Relaxed surfaces of OsRu3GeSi3 (P21)

Miller indices refer to the conventional cell with roughly a = 9.5 Å, b = 4.8 Å, c = 4.8 Å, beta = 90.1°. A slab's termination, or an adsorbate's site, needn't be the most stable one. Unless it was free, the lattice is the bulk crystal's, which may come from another functional.

A (100) slab (4 Ge, 4 Os, 12 Ru and 12 Si atoms), relaxed in r2SCAN:
32
Lattice="4.7468 0 0 0 4.7734 0 0 0 32.1611" pbc="T T F"
Ge 0.844 2.789 7.287
Os 1.589 0.404 7.548
Si 3.948 0.499 8.212
Ru 3.103 2.953 8.408
Ru 0.643 1.892 9.692
Si 1.613 4.346 9.758
Si 3.169 2.028 10.593
Ru 4.167 4.243 10.747
Ru 1.818 0.603 11.951
Si 0.81 2.822 12.068
Si 4.012 0.426 12.916
Ru 2.996 3.006 13.062
Ru 0.631 1.816 14.259
Si 1.605 4.388 14.429
Ge 3.144 1.969 15.266
Os 4.157 4.217 15.46
Os 1.783 0.556 16.701
Ge 0.771 2.805 16.895
Si 3.979 0.385 17.732
Ru 3.004 2.957 17.902
Ru 0.623 1.768 19.099
Si 1.639 4.347 19.245
Si 3.183 1.951 20.093
Ru 4.191 4.171 20.21
Ru 1.793 0.53 21.414
Si 0.795 2.746 21.568
Si 3.987 0.428 22.403
Ru 3.016 2.882 22.469
Ru 0.73 1.821 23.753
Si 1.574 4.274 23.949
Os 3.962 4.369 24.613
Ge 3.217 1.984 24.874

A (001) slab (6 Ge, 6 Os, 18 Ru and 18 Si atoms), relaxed in r2SCAN with the first 16 atoms held:
48
Lattice="4.7468 0 0 0 9.4938 0 0 0 27.5411" pbc="T T F"
Ru 2.999 1.838 12.003
Ru 2.99 6.473 11.983
Ge 0.765 0.836 12.165
Si 0.799 5.504 12.188
Si 3.173 4.022 12.988
Ge 3.139 8.69 13.011
Ru 0.616 3.053 13.192
Ru 0.626 7.688 13.173
Os 1.779 0.651 14.41
Ru 1.81 5.378 14.391
Si 3.974 1.671 14.579
Si 4.008 6.352 14.573
Si 1.635 3.206 15.376
Si 1.601 7.887 15.37
Os 4.152 8.907 15.539
Ru 4.183 4.18 15.558
Ge 0.738 0.833 7.349
Ru 3.119 1.64 7.513
Si 0.786 5.517 7.541
Ru 3.165 6.192 7.483
Ge 3.087 8.634 8.018
Si 3.096 3.924 8.213
Ru 0.655 7.774 8.412
Ru 0.64 3.091 8.454
Os 1.745 0.594 9.692
Ru 1.757 5.344 9.731
Si 4.015 6.309 9.737
Si 3.996 1.604 9.754
Si 1.599 3.145 10.625
Si 1.599 7.834 10.593
Ru 4.155 4.15 10.808
Os 4.14 8.871 10.766
Ru 3.001 6.505 16.742
Ru 3.01 1.866 16.763
Ge 0.772 0.845 16.96
Si 0.83 5.504 16.966
Si 3.175 4.033 17.828
Ru 0.66 7.71 17.842
Ge 3.089 8.721 17.799
Ru 0.671 3.092 17.869
Os 1.761 0.819 19.229
Ru 1.808 5.514 19.173
Si 4.068 1.658 19.532
Si 4.127 6.344 19.456
Si 1.693 3.217 20.066
Ru 4.053 4 20.092
Si 1.58 8.005 20.096
Os 3.976 8.707 20.069

A (101) slab (6 Ge, 6 Os, 18 Ru and 18 Si atoms), relaxed in r2SCAN with the first 16 atoms held:
48
Lattice="4.7468 0 0 0 10.5974 0 0 0 25.8451" pbc="T T F"
Si 1.635 4.774 11.486
Ru 0.626 9.768 11.538
Ru 1.81 7.157 11.585
Ge 3.139 0.138 11.844
Ge 0.765 1.983 11.828
Ru 2.999 2.95 12.134
Ru 4.183 5.562 12.087
Si 4.008 7.945 12.186
Si 1.601 8.956 13.589
Os 1.779 0.807 13.749
Ru 0.616 3.5 13.744
Si 3.173 4.457 13.997
Si 0.799 6.14 13.951
Ru 2.99 7.098 14.205
Os 4.152 9.791 14.199
Si 3.974 1.641 14.359
Ru 0.614 1.476 7.407
Ge 3.029 2.321 7.368
Ge 0.65 4.119 7.402
Si 1.716 6.933 7.4
Ru 1.722 9.338 7.596
Ru 2.966 4.978 7.934
Ru 4.109 7.618 7.892
Si 4.057 10.056 7.85
Si 1.59 0.444 9.337
Os 1.723 2.909 9.479
Ru 0.64 5.561 9.472
Si 0.808 8.293 9.635
Si 3.178 6.509 9.753
Os 4.133 1.309 9.946
Si 3.951 3.734 10.012
Ru 3.041 9.207 9.971
Si 1.618 2.675 15.79
Ru 1.794 5.045 15.832
Ru 0.655 7.656 15.802
Ge 3.1 8.618 16.132
Ge 0.735 10.523 16.108
Ru 4.146 3.466 16.291
Ru 2.996 0.858 16.41
Si 3.979 5.856 16.464
Ru 0.563 1.469 17.998
Os 1.687 9.336 17.994
Si 1.64 6.879 18.099
Si 3.104 2.437 18.24
Si 0.782 3.973 18.196
Os 4.073 7.627 18.209
Ru 2.996 4.863 18.412
Si 4.033 10.057 18.546

A (010) slab (6 Ge, 6 Os, 18 Ru and 18 Si atoms), relaxed in r2SCAN with the first 16 atoms held:
48
Lattice="4.7734 0 0 -0.0641 9.4935 0 0 0 27.48" pbc="T T F"
Ru 1.762 3.033 11.957
Ru 1.75 7.668 11.966
Ge 2.804 0.823 12.106
Si 2.749 5.49 12.14
Si 4.325 7.852 12.941
Si 4.35 3.171 12.975
Os 0.56 0.623 13.119
Ru 0.547 5.35 13.15
Ru 2.959 1.825 14.339
Ru 2.948 6.461 14.33
Si 1.96 4.003 14.513
Ge 1.905 8.67 14.479
Si 0.385 1.641 15.314
Si 0.359 6.322 15.349
Ru 4.162 4.144 15.523
Os 4.149 8.871 15.492
Ge 2.775 0.786 7.284
Ru 2 7.793 7.431
Ru 1.983 3.176 7.47
Si 2.761 5.465 7.531
Si 4.376 3.126 8.129
Si 4.365 7.789 8.147
Os 0.461 0.644 8.354
Ru 0.462 5.396 8.427
Ru 2.969 1.764 9.64
Si 1.976 4.011 9.72
Ru 2.954 6.438 9.716
Ge 1.928 8.719 9.688
Si 0.409 1.633 10.55
Si 0.391 6.295 10.616
Ru 4.16 4.118 10.789
Os 4.157 8.868 10.759
Ru 1.767 3.027 16.69
Ru 1.748 7.697 16.693
Ge 2.802 0.799 16.894
Si 2.794 5.526 16.881
Ru 0.562 5.408 17.747
Si 4.334 7.804 17.724
Os 0.536 0.65 17.786
Si 4.373 3.148 17.767
Ru 2.814 1.848 19.119
Ru 2.828 6.454 19.076
Si 2.027 4.112 19.306
Ge 1.919 8.784 19.693
Si 0.391 6.447 19.921
Os 4.298 8.761 19.947
Si 0.289 1.667 19.98
Ru 4.446 4.033 19.986

A (10-1) slab (6 Ge, 6 Os, 18 Ru and 18 Si atoms), relaxed in r2SCAN:
48
Lattice="4.7468 0 0 0 10.655 0 0 0 25.688" pbc="T T F"
Ge 3.045 9.042 7.057
Ru 4.2 3.789 7.369
Si 4.038 1.343 7.514
Si 1.688 2.9 7.515
Ru 3.081 6.57 7.578
Si 0.728 5.867 7.821
Ru 0.66 8.326 7.823
Os 1.807 0.374 7.877
Si 3.185 4.885 9.297
Os 4.161 10.386 9.365
Ru 3.036 2.476 9.481
Si 3.98 7.616 9.582
Si 1.636 9.39 9.666
Ge 0.77 1.648 9.973
Ru 0.62 4.089 9.953
Ru 1.727 6.717 9.961
Ge 3.136 0.571 11.457
Ru 4.139 6.158 11.527
Ru 2.997 8.773 11.514
Si 3.964 3.476 11.755
Si 1.614 5.213 11.811
Ru 0.622 10.377 12.041
Os 1.754 2.474 12.094
Si 0.796 7.974 12.121
Os 4.128 1.86 13.594
Ru 2.996 4.613 13.647
Si 3.169 7.016 13.567
Si 1.59 0.859 13.933
Si 3.988 9.776 13.877
Ge 0.763 3.764 14.231
Ru 0.623 6.216 14.174
Ru 1.765 8.832 14.161
Ru 2.993 0.246 15.735
Ge 3.143 2.686 15.715
Ru 4.1 8.272 15.727
Si 4.009 5.6 16.022
Si 1.606 7.373 16.106
Ru 0.663 1.859 16.207
Os 1.787 4.603 16.323
Si 0.811 10.105 16.391
Os 4.18 3.961 17.811
Ru 3.033 6.663 17.865
Si 3.102 9.122 17.867
Ru 0.708 8.42 18.11
Si 4.061 1.435 18.173
Si 1.664 2.992 18.174
Ru 1.826 0.545 18.319
Ge 0.672 5.947 18.631

A (011) slab (8 Ge, 8 Os, 24 Ru and 24 Si atoms), relaxed in r2SCAN with the first 21 atoms held:
64
Lattice="6.7318 0 0 -0.0455 9.4937 0 0 0 27.3986" pbc="T T F"
Si 6.466 6.318 11.207
Ru 4.213 1.826 12.046
Ru 5.901 4.144 12.026
Ru 4.198 6.461 12.025
Os 5.87 8.871 11.99
Os 1.651 0.627 12.878
Si 3.627 4.007 12.863
Ru 1.664 5.354 12.886
Ge 3.564 8.675 12.855
Si 0.811 7.859 13.428
Si 0.853 3.178 13.457
Ge 5.875 0.832 13.942
Si 5.86 5.5 13.982
Si 3.075 1.653 14.553
Ru 5.031 3.045 14.561
Si 3.081 6.335 14.573
Ru 5.029 7.68 14.553
Ru 0.828 1.842 15.411
Ru 2.516 4.16 15.391
Ru 0.814 6.477 15.391
Os 2.485 8.887 15.356
Ge 5.865 0.736 7.132
Si 5.865 5.383 7.363
Ru 5.181 3.038 7.909
Si 3.145 6.328 7.927
Ru 5.079 7.655 7.871
Si 3.219 1.625 7.965
Ru 0.937 1.683 8.739
Ru 2.653 4.049 8.692
Os 2.705 8.745 8.662
Ru 0.907 6.328 8.751
Ge 0.31 8.667 9.111
Si 0.329 3.954 9.276
Os 5.093 0.604 9.551
Ru 5.057 5.339 9.592
Si 4.325 3.126 10.093
Si 4.348 7.816 10.093
Ge 2.525 0.786 10.543
Si 2.501 5.487 10.575
Si 6.523 1.629 11.174
Ru 1.69 3.038 11.19
Ru 1.646 7.691 11.17
Si 0.186 4.016 16.238
Ge 0.127 8.677 16.229
Os 4.992 0.672 16.285
Ru 5.003 5.392 16.269
Si 4.151 7.873 16.848
Si 4.197 3.18 16.863
Ge 2.418 0.799 17.319
Si 2.407 5.486 17.348
Ru 1.643 3.058 17.832
Ru 1.639 7.679 17.838
Si 6.352 1.668 18.189
Si 6.36 6.358 18.166
Ru 5.806 4.066 18.67
Os 5.776 8.803 18.67
Ru 4.062 1.799 18.782
Ru 4.05 6.491 18.761
Os 1.456 0.67 19.529
Si 3.512 4.101 19.45
Ru 1.501 5.386 19.527
Ge 3.511 8.821 19.716
Si 0.883 3.03 20.08
Si 0.813 7.807 20.068

A (201) slab (8 Ge, 8 Os, 24 Ru and 24 Si atoms), relaxed in r2SCAN:
64
Lattice="4.7468 0 0 0 13.4183 0 0 0 27.4368" pbc="T T F"
Ge 0.639 5.901 7.205
Si 0.746 12.589 7.321
Ru 3.022 13.321 7.807
Si 1.656 1.887 7.882
Ru 3.008 6.544 7.969
Si 1.693 8.532 7.984
Os 4.094 2.42 8.642
Ru 4.116 9.069 8.649
Ru 1.685 10.814 8.717
Os 1.71 4.142 8.78
Si 3.989 11.384 9.126
Si 4.022 4.728 9.326
Ru 0.655 6.699 9.606
Ru 0.638 13.367 9.56
Ge 3.125 0.686 10.08
Si 3.177 7.461 10.121
Si 0.828 9.188 10.52
Ge 0.771 2.521 10.605
Ru 3.044 10.035 11.087
Si 1.58 11.895 11.138
Ru 3.032 3.372 11.214
Si 1.633 5.258 11.218
Ru 4.19 5.862 12.043
Os 4.158 12.589 12.036
Os 1.797 0.83 12.118
Ru 1.828 7.539 12.062
Ru 0.655 10.032 12.794
Si 4.004 1.452 12.944
Ru 0.648 3.391 12.91
Si 4.028 8.106 12.852
Ge 3.151 10.84 13.408
Si 3.19 4.201 13.47
Si 0.817 5.844 13.967
Ge 0.777 12.623 14.029
Ru 3.021 6.654 14.527
Si 1.631 8.593 14.493
Ru 3.028 0.012 14.642
Si 1.655 1.939 14.585
Os 4.17 9.214 15.319
Ru 4.201 2.506 15.375
Ru 1.817 4.183 15.394
Os 1.785 10.874 15.401
Si 4.006 4.787 16.219
Ru 0.658 6.673 16.222
Ru 0.671 0.01 16.349
Si 3.953 11.568 16.299
Ge 3.144 7.524 16.832
Si 3.201 0.857 16.917
Si 0.804 2.584 17.316
Ge 0.752 9.359 17.356
Ru 3.028 3.346 17.831
Ru 3.012 10.096 17.877
Si 1.649 5.317 18.111
Si 1.615 12.079 18.311
Os 4.083 5.903 18.657
Ru 4.058 12.649 18.72
Ru 1.742 0.976 18.787
Os 1.72 7.624 18.795
Si 4.067 1.512 19.453
Ru 0.635 3.501 19.468
Si 4.029 8.158 19.555
Ru 0.649 10.142 19.629
Si 3.119 10.874 20.116
Ge 3.012 4.143 20.232

A (20-1) slab (8 Ge, 8 Os, 24 Ru and 24 Si atoms), relaxed in r2SCAN:
64
Lattice="4.7468 0 0 0 13.5092 0 0 0 27.3593" pbc="T T F"
Si 4.09 7.466 7.328
Si 4.079 0.8 7.387
Ge 3.059 4.789 7.671
Ru 1.753 0.144 7.914
Os 1.755 6.839 7.922
Si 3.11 11.675 7.953
Ru 0.656 4.346 8.653
Ru 3.11 9.391 8.7
Ru 0.669 11.186 8.654
Ru 3.131 2.576 8.768
Ge 0.777 8.814 9.172
Si 0.812 2.035 9.27
Ru 4.156 0.026 9.613
Os 4.177 6.715 9.613
Si 1.667 5.936 10.109
Si 1.635 12.819 10.095
Si 3.973 4.269 10.533
Si 3.95 11.068 10.519
Ru 1.752 3.458 11.135
Os 1.732 10.218 11.14
Si 3.187 1.57 11.151
Ge 3.132 8.253 11.183
Ru 0.616 0.963 12.013
Ru 2.973 12.766 12.034
Ru 2.973 5.925 12.097
Ru 0.611 7.621 12.059
Ru 4.142 3.425 12.807
Os 4.122 10.146 12.804
Ge 0.73 12.16 12.81
Si 0.767 5.362 12.869
Si 1.615 2.641 13.387
Si 1.588 9.309 13.433
Si 3.961 0.954 13.926
Si 3.988 7.621 13.972
Si 3.14 4.901 14.49
Ge 3.103 11.613 14.55
Os 1.748 0.117 14.555
Ru 1.768 6.838 14.553
Ru 2.984 2.642 15.3
Ru 0.6 4.338 15.263
Ru 2.989 9.3 15.346
Ru 0.6 11.006 15.326
Os 4.105 0.045 16.219
Ge 0.758 2.01 16.177
Ru 4.126 6.805 16.225
Si 0.814 8.693 16.208
Si 1.6 5.994 16.826
Si 1.576 12.704 16.84
Si 4.04 4.327 17.251
Si 4.009 10.953 17.264
Os 1.804 3.548 17.746
Ru 1.783 10.237 17.746
Si 3.186 8.228 18.09
Ge 3.151 1.449 18.187
Ru 0.758 7.687 18.591
Ru 0.737 0.872 18.66
Ru 3.03 5.917 18.707
Ru 3.042 12.586 18.706
Os 4.129 3.424 19.437
Ru 4.127 10.119 19.445
Si 0.737 12.097 19.406
Ge 0.686 5.474 19.688
Si 1.716 2.797 20.032
Si 1.706 9.463 19.972

A (210) slab (8 Ge, 8 Os, 24 Ru and 24 Si atoms), relaxed in r2SCAN with the first 22 atoms held:
64
Lattice="4.7734 0 0 -0.0641 13.4259 0 0 0 27.3691" pbc="T T F"
Os 0.56 0.02 11.971
Ru 2.959 1.733 11.984
Ru 0.547 6.741 12.007
Ru 2.948 8.361 12.056
Si 0.385 2.292 12.803
Ru 1.762 4.258 12.802
Si 0.359 8.983 12.874
Ru 1.75 10.899 12.887
Si 4.35 5.077 13.424
Si 4.325 11.719 13.446
Si 1.96 6.753 13.923
Ge 1.905 13.385 13.955
Os 4.214 0.817 14.53
Ge 2.804 2.801 14.469
Ru 4.162 7.566 14.538
Si 2.749 9.482 14.55
Os 0.56 3.377 15.327
Ru 2.959 5.09 15.34
Ru 0.547 10.097 15.363
Ru 2.948 11.717 15.412
Si 0.385 5.649 16.16
Ru 1.762 7.615 16.158
Ge 1.767 6.708 7.18
Si 1.865 0.104 7.334
Ge 2.749 9.468 7.642
Ru 4.18 0.77 7.885
Os 4.145 7.465 7.939
Si 2.824 2.751 7.995
Os 0.403 9.908 8.643
Ru 0.489 3.287 8.662
Ru 2.752 11.726 8.668
Ru 2.833 4.998 8.789
Si 0.301 12.282 9.154
Si 0.364 5.577 9.282
Ru 1.758 0.904 9.54
Ru 1.745 7.522 9.566
Si 4.32 1.637 10.065
Si 4.299 8.257 10.139
Si 1.944 3.408 10.533
Ge 1.921 10.024 10.53
Os 4.184 10.884 11.144
Ge 2.726 12.806 11.102
Ru 4.18 4.216 11.17
Si 2.734 6.081 11.172
Si 0.34 12.38 16.248
Ru 1.832 0.823 16.264
Si 4.313 8.41 16.815
Si 4.372 1.628 16.85
Ge 1.945 3.37 17.313
Si 1.915 10.166 17.278
Os 4.197 4.167 17.805
Ru 4.152 10.881 17.809
Ge 2.746 6.178 18.116
Si 2.742 12.872 18.136
Ru 0.488 0.03 18.635
Os 0.422 6.781 18.596
Ru 2.855 8.533 18.694
Ru 2.953 1.72 18.765
Si 0.427 9.039 19.394
Si 0.472 2.281 19.467
Ru 1.79 11.005 19.472
Ru 1.795 4.248 19.561
Si 4.233 11.686 20.023
Si 4.309 5.001 20.054

A (021) slab (10 Ge, 10 Os, 30 Ru and 30 Si atoms), relaxed in r2SCAN with the first 18 atoms held:
80
Lattice="9.4938 0 0 0.0645 10.6617 0 0 0 23.6199" pbc="T T F"
Si 4.054 7.47 10.034
Ru 6.473 0.265 11.549
Os 0.651 2.977 11.545
Si 1.703 8.538 11.46
Si 6.384 8.517 11.488
Ru 1.838 0.278 11.566
Ru 5.378 2.946 11.564
Si 3.206 3.906 11.846
Si 7.887 3.916 11.813
Ge 0.869 5.692 11.763
Si 5.536 5.697 11.804
Os 8.939 9.318 12.047
Ge 8.69 1.118 12.139
Ru 3.085 6.678 12.087
Ru 7.721 6.656 12.086
Ru 4.212 9.322 12.083
Si 4.022 1.082 12.16
Si 1.671 2.15 13.586
Si 1.697 0.028 7.379
Si 6.403 0.001 7.374
Ge 8.771 3.142 7.414
Os 0.661 5.222 7.418
Ru 5.377 5.243 7.4
Ge 0.78 7.761 7.372
Ru 6.408 2.409 7.599
Ru 1.772 2.465 7.553
Si 3.143 6.109 7.612
Si 7.862 6.059 7.621
Si 5.465 7.709 7.591
Si 4.064 3.184 7.822
Ru 4.083 0.716 7.908
Os 8.773 0.655 7.866
Ru 3.06 8.669 7.899
Ru 7.712 8.658 7.876
Si 1.637 4.221 9.345
Si 6.332 4.2 9.331
Os 0.714 9.323 9.41
Ru 5.43 9.301 9.441
Ru 6.465 6.625 9.525
Ru 1.807 6.675 9.504
Ge 0.8 1.451 9.604
Si 5.501 1.453 9.661
Si 3.214 10.226 9.726
Si 7.896 10.204 9.718
Ru 7.755 2.403 9.946
Ru 3.077 2.394 9.989
Ru 4.155 5.045 9.982
Os 8.887 5.036 9.956
Ge 8.726 7.482 9.982
Si 6.326 2.14 13.639
Ru 6.497 4.536 13.649
Ru 1.854 4.557 13.669
Ru 5.458 7.235 13.663
Os 0.729 7.277 13.653
Ge 0.85 10.009 13.905
Si 5.537 10.03 13.936
Si 3.216 8.146 14.004
Si 7.893 8.18 13.972
Ru 4.106 2.943 14.098
Os 8.886 2.943 14.116
Ru 3.048 0.291 14.201
Ru 7.669 0.292 14.2
Si 4.024 5.397 14.301
Ge 8.741 5.39 14.266
Ru 5.323 0.979 15.746
Os 0.598 0.943 15.75
Si 1.755 6.428 15.844
Si 6.466 6.443 15.838
Ru 1.819 8.871 15.784
Ru 6.501 8.899 15.761
Si 7.802 1.863 16.046
Si 5.483 3.507 16.005
Ru 4.133 7.167 16.033
Os 8.876 7.205 16.003
Si 3.023 1.871 16.055
Ru 3.058 4.344 16.231
Ru 7.701 4.341 16.242
Si 4.159 9.592 16.248
Ge 0.715 3.465 16.259
Ge 8.871 9.642 16.542

A (410) slab (10 Ge, 10 Os, 30 Ru and 30 Si atoms), relaxed in r2SCAN with the first 32 atoms held:
80
Lattice="4.7734 0 0 -0.0641 21.2282 0 0 0 25.6509" pbc="T T F"
Ru 1.762 4.03 11.449
Ge 2.74 20.158 11.369
Ru 2.959 1.376 11.472
Si 2.749 9.539 11.456
Ru 2.948 11.932 11.567
Ru 1.75 14.603 11.553
Si 1.96 6.751 11.724
Si 4.35 5.004 11.781
Si 4.325 15.558 11.824
Ge 1.905 17.299 11.78
Ru 0.547 10.379 12.033
Os 0.496 20.975 12.001
Si 0.385 2.166 12.072
Ru 4.162 7.717 12.05
Si 0.359 12.781 12.147
Os 4.149 18.295 12.054
Ge 2.804 3.176 13.492
Ru 2.959 5.622 13.594
Ru 1.762 8.276 13.572
Si 2.749 13.784 13.578
Ru 2.948 16.178 13.69
Ru 1.75 18.849 13.676
Si 1.96 10.997 13.847
Ge 1.969 0.317 13.903
Si 4.35 9.249 13.903
Si 4.325 19.803 13.947
Os 0.56 3.992 14.124
Os 4.214 1.312 14.177
Si 0.385 6.411 14.195
Ru 4.162 11.963 14.173
Ru 0.547 14.625 14.156
Si 0.359 17.027 14.269
Si 2.845 1.162 7.389
Ru 1.764 6.302 7.398
Ge 1.892 8.934 7.486
Ru 2.849 3.581 7.568
Si 1.791 19.643 7.574
Si 4.246 7.035 7.703
Ru 0.477 1.89 7.819
Si 0.425 4.301 7.784
Ru 4.111 20.441 7.895
Os 4.288 9.533 8.044
Ge 2.849 15.9 9.148
Si 2.714 5.289 9.341
Ru 2.78 18.366 9.418
Ru 1.691 21.106 9.397
Ru 1.815 10.475 9.455
Ge 1.815 13.065 9.512
Si 1.935 2.549 9.572
Ru 2.819 7.712 9.565
Si 4.315 11.412 9.629
Si 4.321 0.736 9.665
Si 0.32 19.029 9.721
Ru 4.191 3.481 9.937
Ru 0.503 6.135 9.931
Os 0.48 16.618 9.932
Si 0.394 8.556 10.014
Os 4.158 13.97 9.999
Ru 2.865 9.921 15.735
Ru 1.796 12.543 15.651
Ru 1.755 1.904 15.774
Ru 2.915 20.468 15.777
Os 0.407 8.199 15.946
Si 2.748 18.104 15.898
Ge 2.752 7.41 15.978
Si 4.26 13.476 16.01
Si 1.915 15.268 15.964
Si 4.319 2.862 16.082
Os 4.182 5.38 16.156
Ru 4.147 16.101 16.235
Ru 0.436 18.817 16.186
Ge 1.838 4.467 16.317
Si 0.413 10.6 16.342
Si 0.448 21.196 16.316
Ru 2.835 14.092 17.815
Ru 1.779 16.773 17.759
Ge 2.736 11.593 17.882
Os 0.353 12.42 17.964
Si 4.221 17.592 18.06
Si 0.421 14.836 18.242
